Relaxed structures from a DFT study of Pt on C's site in SiC (P63mc)

They can include metastable forms and reference structures, such as a clean host or a free molecule. Learned potentials proposed many of the starting structures, and made any amorphous part.

A periodic cell (C91PtSi92, charge +1, atomic moments summing to 0.5 μB), relaxed in r2SCAN:
184
Lattice="1.5389 7.9964 10.0772 10.7724 7.9964 0 -9.2335 10.6619 0" pbc="T T T"
Si 0.002 5.335 0
Si -4.613 7.994 0
Si -1.537 7.997 0
Si -4.615 13.33 0.001
C 1.57 2.707 1.881
C 0 5.338 1.889
C 3.083 5.346 1.884
C -4.614 7.995 1.889
C -1.539 7.998 1.887
C 1.53 8 1.886
C 4.585 8.004 1.881
C 7.602 8.031 1.856
C -6.105 10.667 1.884
C -3.062 10.656 1.884
C 0.006 10.66 1.885
C 3.078 10.663 1.884
C 6.155 10.665 1.887
C 9.216 10.697 1.883
C -4.617 13.325 1.889
C -1.551 13.297 1.883
C 1.542 13.322 1.887
C 4.622 13.316 1.885
C 7.687 13.338 1.886
C -0.014 15.896 1.857
C -3.094 15.984 1.877
C 3.1 15.958 1.883
Pt 1.298 18.516 1.958
Si -1.552 4.476 2.521
Si 1.554 4.478 2.519
Si -3.076 7.112 2.518
Si -0.004 7.116 2.516
Si 3.065 7.118 2.516
Si 6.099 7.101 2.519
Si -4.577 9.768 2.522
Si -1.529 9.773 2.517
Si 1.541 9.775 2.514
Si 4.613 9.777 2.515
Si 7.685 9.784 2.528
Si -6.144 12.444 2.528
Si -3.081 12.426 2.519
Si 0 12.434 2.517
Si 3.079 12.435 2.517
Si 6.157 12.436 2.519
Si -4.623 15.102 2.516
Si -1.574 15.06 2.521
Si 1.544 15.089 2.529
Si 4.639 15.075 2.522
Si 10.793 9.984 2.579
Si 3.272 17.68 2.581
Si -0.547 17.453 2.733
C 1.543 4.451 4.411
C -0.002 7.11 4.41
C 3.075 7.111 4.41
C -4.609 9.773 4.414
C -1.535 9.774 4.41
C 1.541 9.775 4.409
C 4.617 9.776 4.41
C 7.698 9.771 4.419
C -6.153 12.441 4.418
C -3.078 12.435 4.414
C 0.001 12.44 4.411
C 3.079 12.442 4.41
C 6.157 12.438 4.413
C 9.229 12.446 4.411
C -4.615 15.105 4.409
C -1.542 15.092 4.418
C 1.539 15.108 4.421
C 4.621 15.099 4.414
C 7.693 15.106 4.41
C -3.09 17.773 4.413
C 3.109 17.758 4.442
C 1.546 20.468 4.44
C -0.034 17.75 4.495
Si -0.002 5.334 5.031
Si -1.542 7.997 5.028
Si 1.537 7.999 5.026
Si 4.61 8.001 5.032
Si -3.071 10.662 5.037
Si 0.002 10.665 5.027
Si 3.078 10.667 5.026
Si 6.153 10.664 5.037
Si -4.61 13.33 5.038
Si -1.54 13.318 5.042
Si 1.54 13.324 5.037
Si 4.618 13.324 5.038
Si 7.691 13.332 5.038
Si -6.149 15.997 5.03
Si -3.079 15.992 5.038
Si 6.157 15.993 5.038
Si 1.546 18.662 5.026
Si 9.223 10.675 5.052
Si -0.005 15.958 5.083
Si 3.084 15.977 5.055
Si -1.571 18.671 5.081
Si 4.639 18.667 5.057
Si 3.096 21.34 5.055
C 1.541 8 6.919
C -3.075 10.664 6.923
C 0.001 10.671 6.914
C 3.081 10.672 6.912
C 6.156 10.664 6.925
C -4.612 13.329 6.926
C -1.537 13.326 6.929
C 1.541 13.328 6.926
C 4.617 13.329 6.924
C 7.693 13.329 6.925
C 10.768 13.326 6.916
C -6.146 15.991 6.915
C -3.075 15.993 6.926
C 3.079 15.99 6.934
C 6.155 15.994 6.923
C 9.228 15.992 6.914
C -4.61 18.659 6.917
C 1.542 18.66 6.915
C 4.624 18.661 6.935
C -0.003 21.326 6.93
C 3.085 21.328 6.933
C 0 15.982 6.952
C -1.546 18.663 6.95
Si -0.014 8.897 7.516
Si 3.099 8.9 7.516
Si 9.231 14.217 7.549
Si -7.691 16.865 7.516
Si 7.69 16.885 7.55
Si -1.54 11.552 7.556
Si 1.541 11.553 7.55
Si 4.62 11.556 7.554
Si 7.692 11.553 7.56
Si -3.075 14.216 7.558
Si 0.001 14.207 7.57
Si 3.079 14.214 7.562
Si 6.154 14.219 7.556
Si -4.612 16.883 7.551
Si -1.541 16.879 7.568
Si 1.541 16.883 7.561
Si 4.619 16.882 7.559
Si 0.003 19.548 7.558
Si 3.081 19.548 7.558
Si 6.163 19.55 7.561
Si -3.08 19.555 7.565
Si 1.54 22.211 7.554
Si 4.625 22.213 7.558
C 3.116 8.909 9.408
C -1.538 11.553 9.45
C 1.543 11.553 9.448
C 4.622 11.557 9.449
C 6.156 14.221 9.448
C 9.235 14.217 9.447
C -4.612 16.883 9.449
C 4.613 16.883 9.45
C 7.69 16.884 9.441
C 10.754 16.901 9.413
C 0.004 19.545 9.448
C 3.08 19.548 9.45
C 1.539 22.207 9.444
C 3.085 24.852 9.412
C -3.077 14.217 9.452
C 0.001 14.213 9.46
C 3.078 14.217 9.455
C -1.539 16.88 9.457
C 1.539 16.884 9.452
C 6.159 19.546 9.452
C -3.073 19.55 9.456
C -1.538 22.212 9.451
C 4.621 22.211 9.451
Si 1.563 8.01 9.816
Si 0.002 10.677 10.066
Si 3.085 10.679 10.065
Si -1.54 13.33 10.076
Si 4.62 13.334 10.073
Si 7.689 13.326 10.07
Si 3.076 15.996 10.076
Si 6.15 15.996 10.071
Si 9.222 15.993 10.055
Si -4.601 18.656 10.068
Si -1.532 18.658 10.074
Si 1.542 18.659 10.075
Si 4.618 18.659 10.074
Si 7.697 18.658 10.075
Si -0.002 21.319 10.073
Si 3.079 21.324 10.075
Si 6.16 21.32 10.074
Si 1.533 23.98 10.056
Si 4.631 23.983 10.067

A periodic cell (C47PtSi48), relaxed in r2SCAN:
96
Lattice="0 0 10.0772 9.2335 5.3309 0 0 10.6619 0" pbc="T T T"
Si 3.073 5.324 0.005
Si 4.612 7.976 0.005
Si 3.075 10.642 -0.001
Si 6.14 10.637 0.004
Si 9.226 10.647 0.005
Si 4.606 13.309 0.009
C 1.66 2.796 1.861
C 6.083 5.311 1.879
C 3.081 5.366 1.886
C 1.542 7.959 1.886
C 4.616 7.98 1.892
C 7.643 8.037 1.87
C 3.1 10.641 1.887
C 6.116 10.621 1.886
C 9.228 10.656 1.888
C 7.623 13.16 1.872
C 4.607 13.311 1.895
Pt 9.094 5.52 2.002
Si 4.566 4.428 2.52
Si 1.56 4.498 2.521
Si 3.093 7.095 2.518
Si 6.152 7.085 2.525
Si 4.621 9.742 2.517
Si 7.676 9.789 2.524
Si 3.07 12.431 2.518
Si 6.102 12.361 2.52
Si 9.218 12.418 2.517
Si 1.65 9.688 2.563
Si 7.439 14.848 2.555
Si 0.085 2.277 2.655
C 1.542 4.449 4.418
C 4.598 4.426 4.412
C 3.078 7.096 4.413
C 6.158 7.089 4.421
C 1.55 9.745 4.438
C 4.61 9.754 4.412
C 7.68 9.772 4.418
C 3.063 12.425 4.417
C 6.134 12.411 4.413
C 9.224 12.426 4.415
C 7.651 15.056 4.434
C 0.001 1.821 4.487
Si 3.076 5.326 5.048
Si 6.132 5.31 5.047
Si 1.537 7.968 5.045
Si 4.613 7.982 5.041
Si 6.14 10.645 5.047
Si 9.227 10.648 5.041
Si 3.08 10.65 5.045
Si 4.606 13.312 5.039
Si 9.222 15.982 5.008
Si 1.553 2.681 5.074
Si 7.678 8.008 5.068
Si 7.674 13.286 5.052
C 1.545 2.662 6.946
C 3.073 5.319 6.931
C 6.137 5.312 6.926
C 1.536 7.971 6.923
C 4.609 7.98 6.926
C 7.678 7.992 6.942
C 3.076 10.644 6.925
C 6.141 10.643 6.931
C 9.226 10.644 6.928
C 4.61 13.312 6.926
C 7.679 13.294 6.927
C 9.22 15.974 6.913
Si 7.67 6.21 7.531
Si 1.544 11.54 7.536
Si 9.224 14.176 7.526
Si 3.085 3.547 7.569
Si 1.532 6.198 7.563
Si 4.607 6.208 7.564
Si 3.072 8.867 7.557
Si 6.138 8.872 7.569
Si 9.229 8.871 7.566
Si 4.61 11.538 7.563
Si 7.684 11.521 7.562
Si 6.148 14.196 7.559
C 7.664 6.212 9.422
C 1.546 11.535 9.427
C 7.682 11.514 9.448
C 9.226 14.157 9.41
C 0 3.536 9.459
C 3.085 3.55 9.451
C 1.533 6.199 9.453
C 4.609 6.205 9.451
C 3.073 8.866 9.453
C 6.145 8.867 9.453
C 4.609 11.536 9.455
C 6.151 14.192 9.454
Si 9.216 15.946 9.892
Si 1.55 2.659 10.075
Si 6.14 5.306 10.073
Si 1.536 7.972 10.073
Si 7.69 7.986 10.071
Si 7.679 13.285 10.071

A periodic cell (C47PtSi48, charge +2), relaxed in HSE06:
96
Lattice="0 0 10.0772 9.2335 5.3309 0 0 10.6619 0" pbc="T T T"
Si 1.546 2.695 -0.001
Si 4.617 2.666 0.006
Si 0.007 5.341 0.007
Si 3.084 5.337 0.003
Si 4.629 7.997 0.007
Si 3.106 10.653 -0.001
Si 6.163 10.664 0.003
Si 7.68 13.319 -0.001
Pt 0.009 0.004 1.61
C 1.567 2.703 1.895
C 4.62 2.667 1.894
C 0.007 5.34 1.895
C 3.08 5.339 1.886
C 6.122 5.336 1.894
C 1.562 7.965 1.893
C 4.628 7.998 1.895
C 7.678 8.031 1.892
C 3.125 10.668 1.895
C 6.162 10.659 1.886
C 7.682 13.295 1.894
Si 3.091 1.785 2.538
Si 4.586 4.436 2.528
Si 1.555 4.484 2.527
Si 0.005 7.103 2.537
Si 3.111 7.086 2.528
Si 6.154 7.114 2.537
Si 4.661 9.767 2.527
Si 7.692 9.811 2.528
Si 6.134 12.415 2.528
Si 0.007 2.013 2.621
Si 7.505 4.332 2.618
Si 1.748 9.66 2.621
C 3.082 1.779 4.426
C 4.614 4.441 4.416
C 1.545 4.457 4.416
C 0.005 7.114 4.425
C 3.092 7.106 4.417
C 6.164 7.109 4.425
C 4.633 9.771 4.416
C 7.7 9.786 4.417
C 6.153 12.436 4.416
C 0.007 1.805 4.462
C 7.677 4.432 4.46
C 1.567 9.765 4.463
Si 0.006 0.003 5.029
Si 4.624 2.669 5.048
Si 0.006 5.336 5.048
Si 3.085 5.335 5.049
Si 4.625 7.999 5.048
Si 6.163 10.665 5.049
Si 1.565 2.694 5.052
Si 6.132 5.338 5.053
Si 1.556 7.973 5.052
Si 7.683 8.022 5.053
Si 3.116 10.67 5.051
Si 7.69 13.302 5.053
C 1.554 2.69 6.926
C 4.625 2.67 6.933
C 0.006 5.334 6.934
C 3.085 5.334 6.934
C 6.141 5.33 6.928
C 1.56 7.983 6.927
C 4.622 8 6.933
C 7.694 8.02 6.927
C 3.107 10.662 6.926
C 6.162 10.665 6.934
C 7.688 13.314 6.928
C 0.007 0.004 6.976
Si 1.611 0.929 7.499
Si 7.639 6.26 7.498
Si 0.008 8.816 7.498
Si 0.008 3.565 7.561
Si 3.097 3.566 7.567
Si 6.157 3.554 7.562
Si 1.548 6.209 7.567
Si 4.611 6.228 7.568
Si 3.092 8.886 7.561
Si 6.151 8.897 7.567
Si 7.7 11.54 7.568
Si 4.638 11.56 7.567
Si 0.007 0.004 9.402
C 1.593 0.919 9.414
C 7.658 6.249 9.412
C 0.008 8.838 9.413
C 0.008 3.561 9.457
C 3.088 3.562 9.459
C 6.161 3.556 9.457
C 1.547 6.221 9.458
C 4.622 6.224 9.46
C 3.089 8.888 9.457
C 6.161 8.891 9.458
C 4.629 11.554 9.459
C 7.701 11.551 9.46
Si 6.142 5.322 10.076
Si 1.568 7.989 10.075
Si 7.702 8.024 10.075

A periodic cell (C47PtSi48, charge +1, net moment 1 μB), relaxed in HSE06:
96
Lattice="0 0 10.0772 9.2335 5.3309 0 0 10.6619 0" pbc="T T T"
Si 0.007 5.339 0
Si 4.626 7.999 0
C 1.575 2.719 1.878
C 4.608 2.66 1.881
C 0.001 5.336 1.89
C 3.059 5.344 1.878
C 6.067 5.359 1.864
C 1.559 7.973 1.882
C 4.622 7.995 1.889
C 7.684 8.026 1.881
C 6.154 10.639 1.878
C 3.138 10.667 1.879
C 7.673 13.233 1.864
Pt 8.997 5.198 1.95
Si 3.082 1.78 2.523
Si 4.561 4.436 2.519
Si 1.545 4.483 2.519
Si 0.004 7.105 2.528
Si 3.1 7.091 2.52
Si 6.155 7.114 2.527
Si 4.653 9.759 2.519
Si 7.691 9.802 2.52
Si 6.121 12.392 2.519
Si 0.034 1.997 2.573
Si 1.742 9.694 2.574
Si 7.173 14.801 2.726
C 0.01 1.809 4.434
C 3.082 1.78 4.414
C 4.606 4.446 4.412
C 1.542 4.455 4.41
C 0.002 7.117 4.419
C 3.087 7.108 4.411
C 6.165 7.105 4.419
C 1.571 9.767 4.434
C 4.628 9.77 4.41
C 7.699 9.782 4.411
C 6.153 12.428 4.413
C 7.66 4.423 4.492
Si 0.008 0.005 5.016
Si 1.56 2.687 5.045
Si 4.623 2.669 5.039
Si 0.004 5.336 5.04
Si 3.076 5.339 5.045
Si 1.551 7.985 5.045
Si 4.623 7.997 5.04
Si 7.691 8.013 5.045
Si 3.107 10.669 5.045
Si 6.161 10.656 5.045
Si 6.124 5.341 5.076
Si 7.688 13.294 5.077
C 0.01 0.006 6.916
C 1.552 2.683 6.919
C 4.625 2.67 6.926
C 0.006 5.334 6.925
C 3.08 5.338 6.929
C 6.146 5.338 6.943
C 1.551 7.995 6.923
C 4.622 8 6.925
C 7.699 8.008 6.923
C 3.1 10.665 6.919
C 6.163 10.66 6.929
C 7.696 13.315 6.944
Si 1.575 0.909 7.513
Si 7.686 6.235 7.523
Si 0.009 8.87 7.524
Si 0.01 3.561 7.554
Si 3.092 3.565 7.558
Si 6.159 3.556 7.561
Si 1.543 6.22 7.559
Si 4.611 6.231 7.565
Si 3.088 8.889 7.554
Si 6.158 8.888 7.559
Si 7.701 11.539 7.565
Si 4.633 11.556 7.558
C 1.592 0.92 9.402
C 0.01 3.562 9.449
C 3.091 3.567 9.448
C 1.543 6.225 9.45
C 7.686 6.239 9.42
C 0.012 8.869 9.421
C 3.09 8.89 9.449
C 6.163 8.886 9.449
C 4.634 11.555 9.448
C 6.162 3.557 9.455
C 4.616 6.228 9.451
C 7.701 11.545 9.452
Si 0.041 0.025 9.809
Si 1.553 2.687 10.063
Si 4.618 2.666 10.073
Si 3.079 5.34 10.072
Si 6.149 5.332 10.059
Si 1.557 7.997 10.066
Si 7.704 8.012 10.066
Si 3.102 10.663 10.063
Si 6.163 10.659 10.071
Si 7.693 13.321 10.06

A periodic cell (C47PtSi48), relaxed in HSE06:
96
Lattice="0 0 10.0772 9.2335 5.3309 0 0 10.6619 0" pbc="T T T"
Si 0.009 5.34 0.002
Si 3.086 5.338 0.003
Si 4.629 8.001 0.001
Si 6.163 10.666 0.002
C 6.096 5.4 1.834
C 7.721 13.233 1.835
C 4.575 2.641 1.85
C 1.553 2.7 1.881
C 0.011 5.332 1.889
C 3.076 5.33 1.884
C 1.576 7.97 1.881
C 4.624 8.005 1.888
C 7.689 8.043 1.879
C 3.109 10.656 1.881
C 6.148 10.659 1.883
Pt 8.851 5.115 2.027
Si 3.071 1.774 2.508
Si 4.619 4.411 2.523
Si 1.55 4.468 2.514
Si 0.02 7.104 2.512
Si 3.109 7.084 2.515
Si 6.163 7.127 2.512
Si 4.642 9.77 2.514
Si 7.69 9.814 2.514
Si 6.128 12.453 2.522
Si 0.017 1.936 2.554
Si 1.679 9.71 2.555
Si 6.979 14.688 2.806
C 0.017 1.813 4.432
C 3.086 1.782 4.407
C 1.546 4.454 4.409
C 4.606 4.456 4.422
C 0.012 7.118 4.411
C 3.093 7.109 4.408
C 6.17 7.113 4.411
C 1.577 9.771 4.433
C 4.63 9.773 4.409
C 7.703 9.787 4.408
C 6.162 12.423 4.422
C 7.686 4.437 4.493
Si 0.022 0.013 5.016
Si 1.563 2.686 5.042
Si 4.631 2.673 5.034
Si 0.01 5.338 5.033
Si 3.078 5.342 5.044
Si 1.559 7.99 5.037
Si 4.628 8.001 5.033
Si 7.7 8.017 5.036
Si 3.107 10.672 5.042
Si 6.165 10.656 5.044
Si 6.135 5.349 5.076
Si 7.7 13.3 5.076
C 0.015 0.009 6.913
C 1.555 2.68 6.921
C 4.628 2.672 6.924
C 0.01 5.336 6.921
C 3.081 5.342 6.928
C 6.152 5.343 6.944
C 1.557 7.997 6.918
C 4.627 8.003 6.921
C 7.704 8.012 6.917
C 3.098 10.669 6.921
C 6.166 10.66 6.928
C 7.703 13.318 6.945
Si 1.568 0.905 7.53
Si 7.699 6.238 7.526
Si 0.018 8.879 7.527
Si 0.013 3.563 7.552
Si 3.092 3.567 7.556
Si 6.164 3.559 7.562
Si 1.547 6.223 7.559
Si 4.613 6.233 7.564
Si 3.092 8.892 7.552
Si 6.163 8.89 7.559
Si 7.704 11.54 7.564
Si 4.635 11.556 7.556
C 1.577 0.911 9.423
C 0.013 3.564 9.446
C 3.088 3.568 9.442
C 1.547 6.225 9.45
C 4.617 6.231 9.446
C 7.697 6.246 9.412
C 0.024 8.876 9.414
C 3.092 8.892 9.447
C 6.164 8.89 9.449
C 7.704 11.544 9.446
C 4.633 11.553 9.442
C 6.166 3.56 9.454
Si 0.029 0.018 9.897
Si 1.554 2.685 10.068
Si 4.612 2.664 10.067
Si 6.16 5.345 10.054
Si 1.559 7.997 10.068
Si 7.704 8.015 10.067
Si 3.1 10.665 10.069
Si 7.709 13.324 10.056

A periodic cell (C47PtSi48, charge -1, net moment 1 μB), relaxed in HSE06:
96
Lattice="0 0 10.0772 9.2335 5.3309 0 0 10.6619 0" pbc="T T T"
Si 0.008 5.341 0.006
Si 3.086 5.337 0.008
Si 4.629 8 0.005
Si 6.163 10.667 0.008
C 6.095 5.401 1.84
C 7.723 13.235 1.841
C 4.58 2.644 1.856
C 1.555 2.699 1.885
C 0.012 5.334 1.892
C 3.076 5.333 1.887
C 1.572 7.982 1.887
C 4.627 8.005 1.891
C 7.698 8.032 1.885
C 3.11 10.658 1.886
C 6.151 10.659 1.886
Pt 8.886 5.133 1.956
Si 3.071 1.773 2.511
Si 4.633 4.412 2.522
Si 1.552 4.465 2.513
Si 0.021 7.111 2.515
Si 3.105 7.09 2.513
Si 6.169 7.124 2.515
Si 4.641 9.773 2.513
Si 7.692 9.807 2.512
Si 6.137 12.465 2.522
Si 0.03 1.904 2.575
Si 1.659 9.736 2.578
Si 7.052 14.73 2.809
C 0.014 1.831 4.45
C 3.081 1.779 4.412
C 1.543 4.457 4.408
C 4.6 4.451 4.419
C 0.008 7.121 4.417
C 3.095 7.105 4.407
C 6.171 7.108 4.416
C 4.631 9.769 4.408
C 7.701 9.79 4.407
C 6.154 12.42 4.419
C 7.652 4.417 4.54
C 1.593 9.758 4.452
Si 0.01 0.006 4.976
Si 1.556 2.69 5.048
Si 4.628 2.671 5.035
Si 0.007 5.34 5.034
Si 3.076 5.34 5.04
Si 1.566 7.989 5.042
Si 4.628 7.998 5.034
Si 7.702 8.023 5.041
Si 3.108 10.664 5.049
Si 6.162 10.656 5.04
Si 6.125 5.335 5.085
Si 7.683 13.298 5.086
C 0.013 0.008 6.897
C 1.557 2.686 6.921
C 4.627 2.672 6.926
C 0.009 5.335 6.924
C 3.08 5.34 6.929
C 6.138 5.345 6.946
C 1.561 7.988 6.915
C 4.625 8.002 6.924
C 7.698 8.02 6.913
C 3.104 10.668 6.922
C 6.164 10.66 6.929
C 7.698 13.306 6.947
Si 1.569 0.906 7.517
Si 7.691 6.242 7.507
Si 0.017 8.871 7.508
Si 0.011 3.56 7.551
Si 3.092 3.566 7.562
Si 6.165 3.559 7.563
Si 1.545 6.223 7.564
Si 4.61 6.234 7.572
Si 3.089 8.892 7.551
Si 6.162 8.889 7.563
Si 7.703 11.538 7.572
Si 4.634 11.557 7.562
C 1.584 0.915 9.395
C 0.013 3.564 9.448
C 3.088 3.567 9.448
C 7.682 6.257 9.37
C 0.026 8.859 9.373
C 3.092 8.892 9.448
C 4.632 11.553 9.448
C 6.167 3.56 9.456
C 1.547 6.225 9.455
C 4.616 6.229 9.453
C 6.164 8.891 9.454
C 7.702 11.545 9.453
Si 0.016 0.013 9.846
Si 1.55 2.674 10.07
Si 4.615 2.665 10.073
Si 6.174 5.349 10.058
Si 1.55 8.004 10.069
Si 7.707 8.004 10.068
Si 3.089 10.668 10.071
Si 7.72 13.335 10.059

A periodic cell (C47PtSi48, charge +1, net moment 1 μB), relaxed in HSE06:
96
Lattice="0 0 10.0772 9.2335 5.3309 0 0 10.6619 0" pbc="T T T"
Si 4.617 2.665 -0.001
Si 0.005 5.337 0.002
Si 4.625 7.997 0.001
C 1.581 2.726 1.878
C 4.611 2.661 1.887
Pt 9.051 5.233 1.919
C 3.056 5.346 1.878
C 6.058 5.343 1.876
C 1.553 7.97 1.882
C 4.622 7.99 1.89
C 7.679 8.022 1.88
C 6.152 10.632 1.877
C 3.144 10.667 1.879
C 9.231 10.667 1.891
C 7.655 13.229 1.877
Si 3.084 1.781 2.524
Si 4.552 4.437 2.522
Si 1.544 4.486 2.519
Si 3.098 7.09 2.521
Si 6.152 7.105 2.531
Si 4.654 9.754 2.519
Si 7.688 9.8 2.522
Si 6.117 12.382 2.522
Si 9.229 12.435 2.531
Si 0.037 2.022 2.579
Si 1.759 9.684 2.579
Si 7.248 14.84 2.703
C 0.007 1.806 4.434
C 3.078 1.777 4.415
C 4.601 4.441 4.414
C 1.538 4.454 4.41
C 3.083 7.105 4.412
C 6.16 7.1 4.422
C 1.567 9.764 4.435
C 4.626 9.766 4.41
C 7.695 9.779 4.412
C 6.147 12.425 4.414
C 9.23 12.445 4.422
C 7.644 15.074 4.5
Si 1.557 2.685 5.045
Si 4.618 2.665 5.042
Si 0 5.333 5.041
Si 3.074 5.335 5.045
Si 9.232 5.329 5.013
Si 1.547 7.982 5.046
Si 4.619 7.994 5.041
Si 7.686 8.01 5.045
Si 3.104 10.666 5.045
Si 6.157 10.655 5.045
Si 6.118 5.335 5.078
Si 7.68 13.291 5.079
C 0.006 0.003 6.915
C 1.55 2.683 6.917
C 4.622 2.668 6.928
C 0.003 5.332 6.926
C 3.079 5.336 6.929
C 6.141 5.335 6.946
C 1.549 7.992 6.924
C 4.62 7.998 6.926
C 7.696 8.007 6.923
C 3.099 10.661 6.917
C 6.161 10.659 6.929
C 7.691 13.312 6.947
Si 1.575 0.909 7.505
Si 7.681 6.234 7.522
Si 0.006 8.865 7.522
Si 0.007 3.559 7.554
Si 3.09 3.563 7.559
Si 1.541 6.216 7.56
Si 4.609 6.229 7.568
Si 3.086 8.887 7.554
Si 6.155 8.887 7.559
Si 7.699 11.537 7.569
Si 4.631 11.554 7.558
Si 6.156 14.215 7.565
C 1.6 0.924 9.39
C 0.01 3.56 9.45
C 3.091 3.567 9.449
C 7.683 6.238 9.421
C 0.01 8.866 9.422
C 3.088 8.889 9.45
C 6.161 8.884 9.45
C 4.634 11.555 9.449
C 6.16 3.555 9.458
C 1.541 6.223 9.45
C 4.617 6.226 9.455
C 7.7 11.545 9.456
Si 0.047 0.028 9.772
Si 1.554 2.688 10.062
Si 3.078 5.339 10.072
Si 6.148 5.328 10.068
Si 1.555 7.995 10.066
Si 7.702 8.011 10.065
Si 3.104 10.663 10.062
Si 6.161 10.657 10.071
Si 7.689 13.321 10.068

A periodic cell (C47PtSi48, charge -2), relaxed in HSE06:
96
Lattice="0 0 10.0772 9.2335 5.3309 0 0 10.6619 0" pbc="T T T"
Si 4.623 2.671 0.012
Si 0.003 5.34 0.01
Si 3.078 5.341 0.009
Si 6.19 5.34 0.007
Si 4.625 7.997 0.008
Si 6.161 10.66 0.009
Si 7.72 13.354 0.008
C 1.589 2.741 1.885
C 4.611 2.662 1.892
Pt 9.051 5.225 1.882
C 6.028 5.35 1.882
C 3.045 5.356 1.885
C 1.547 8.011 1.894
C 4.626 7.989 1.894
C 7.709 7.997 1.89
C 6.154 10.619 1.885
C 3.159 10.666 1.889
C 9.232 10.673 1.895
C 7.646 13.198 1.882
Si 3.076 1.776 2.519
Si 4.561 4.444 2.519
Si 1.54 4.483 2.514
Si 3.087 7.109 2.514
Si 6.17 7.093 2.524
Si 4.648 9.753 2.514
Si 7.7 9.781 2.514
Si 6.128 12.386 2.519
Si 9.228 12.458 2.526
Si 0.09 1.924 2.609
Si 1.704 9.777 2.625
Si 7.298 14.867 2.688
C 4.59 4.438 4.411
C 1.541 4.467 4.41
C 0 7.124 4.425
C 3.096 7.099 4.408
C 6.169 7.098 4.424
C 4.64 9.762 4.411
C 7.697 9.792 4.408
C 3.075 12.436 4.42
C 6.139 12.416 4.411
C 0.012 1.858 4.476
C 1.621 9.739 4.488
C 7.6 15.049 4.532
Si 9.225 15.984 4.877
Si 0.003 5.343 5.038
Si 3.075 5.337 5.044
Si 4.629 7.991 5.038
Si 7.7 8.027 5.047
Si 6.16 10.655 5.044
Si 4.618 13.327 5.037
Si 1.55 2.699 5.058
Si 6.113 5.315 5.077
Si 1.57 7.982 5.052
Si 3.115 10.654 5.062
Si 7.661 13.297 5.078
C 0.003 0.003 6.856
C 1.558 2.693 6.923
C 4.625 2.67 6.931
C 0.003 5.334 6.93
C 3.079 5.336 6.937
C 6.124 5.338 6.936
C 1.561 7.978 6.917
C 4.621 7.998 6.93
C 7.69 8.026 6.912
C 3.111 10.665 6.926
C 6.16 10.661 6.937
C 7.686 13.298 6.939
Si 1.56 0.901 7.491
Si 7.683 6.236 7.48
Si 0.008 8.87 7.485
Si 0.007 3.556 7.553
Si 3.09 3.56 7.572
Si 6.164 3.559 7.564
Si 1.539 6.222 7.57
Si 4.612 6.229 7.581
Si 3.083 8.89 7.554
Si 6.159 8.884 7.568
Si 7.7 11.541 7.581
Si 4.628 11.558 7.574
C 1.594 0.922 9.348
C 7.654 6.265 9.328
C 0.018 8.839 9.337
C 0.011 3.561 9.452
C 3.092 3.567 9.459
C 6.166 3.561 9.46
C 1.542 6.228 9.46
C 4.617 6.223 9.464
C 3.088 8.893 9.453
C 6.163 8.887 9.458
C 4.632 11.558 9.461
C 7.697 11.55 9.464
Si 9.231 5.343 9.786
Si 1.551 2.66 10.071
Si 1.534 8.02 10.073
Si 7.709 7.984 10.07
Si 3.075 10.676 10.073

A periodic cell (C47PtSi48, net moment 2 μB), relaxed in HSE06:
96
Lattice="0 0 10.0772 9.2335 5.3309 0 0 10.6619 0" pbc="T T T"
Si 4.618 2.667 0.007
Si 0.002 5.337 0.005
Si 3.078 5.337 0.001
Si 4.622 7.996 0.005
Si 6.159 10.659 0.001
Pt 9.132 5.275 1.83
C 1.581 2.729 1.887
C 4.612 2.662 1.893
C 0.001 5.339 1.894
C 3.061 5.348 1.883
C 6.064 5.339 1.886
C 1.55 7.986 1.89
C 4.625 7.992 1.893
C 7.69 8.012 1.889
C 6.156 10.636 1.883
C 3.147 10.666 1.889
C 7.654 13.238 1.887
Si 3.08 1.779 2.528
Si 4.563 4.44 2.521
Si 1.546 4.485 2.518
Si 3.096 7.097 2.519
Si 6.158 7.101 2.531
Si 4.654 9.758 2.518
Si 7.693 9.794 2.519
Si 6.125 12.391 2.521
Si 9.228 12.444 2.532
Si 0.051 1.99 2.619
Si 1.741 9.711 2.624
Si 7.369 14.911 2.66
C 3.074 1.775 4.422
C 4.596 4.438 4.413
C 1.54 4.46 4.411
C 3.09 7.102 4.411
C 6.164 7.102 4.424
C 4.631 9.765 4.411
C 7.695 9.787 4.411
C 6.141 12.423 4.413
C 9.232 12.449 4.425
C 0.007 1.832 4.472
C 7.631 4.405 4.496
C 1.59 9.751 4.475
Si 4.614 2.664 5.043
Si 0.001 5.337 5.042
Si 3.075 5.335 5.046
Si 9.23 5.329 4.978
Si 4.623 7.994 5.042
Si 6.157 10.657 5.046
Si 1.554 2.694 5.057
Si 6.118 5.326 5.067
Si 1.558 7.977 5.054
Si 7.688 8.023 5.052
Si 3.111 10.661 5.058
Si 7.672 13.297 5.068
C 0.001 0.001 6.898
C 1.552 2.69 6.923
C 4.62 2.667 6.931
C 0.002 5.332 6.93
C 3.078 5.334 6.933
C 6.13 5.332 6.931
C 1.556 7.981 6.922
C 4.619 7.997 6.93
C 7.689 8.019 6.92
C 3.106 10.661 6.924
C 6.158 10.661 6.933
C 7.683 13.305 6.932
Si 1.573 0.908 7.496
Si 7.668 6.239 7.495
Si 0.003 8.853 7.497
Si 0.004 3.558 7.557
Si 3.089 3.562 7.568
Si 6.157 3.554 7.562
Si 1.54 6.216 7.567
Si 4.609 6.227 7.571
Si 3.084 8.886 7.557
Si 6.153 8.888 7.567
Si 7.697 11.54 7.572
Si 4.629 11.556 7.569
C 1.594 0.921 9.366
C 7.652 6.253 9.365
C 0.007 8.836 9.368
C 0.007 3.558 9.454
C 3.087 3.563 9.458
C 6.159 3.556 9.457
C 1.541 6.222 9.458
C 4.614 6.224 9.459
C 3.084 8.889 9.454
C 6.159 8.887 9.457
C 7.696 11.547 9.459
C 4.628 11.554 9.459
Si 0.008 0.01 9.704
Si 1.546 2.672 10.07
Si 6.159 5.331 10.073
Si 1.544 8.004 10.069
Si 7.702 7.998 10.068
Si 3.085 10.666 10.07
Si 7.696 13.331 10.074
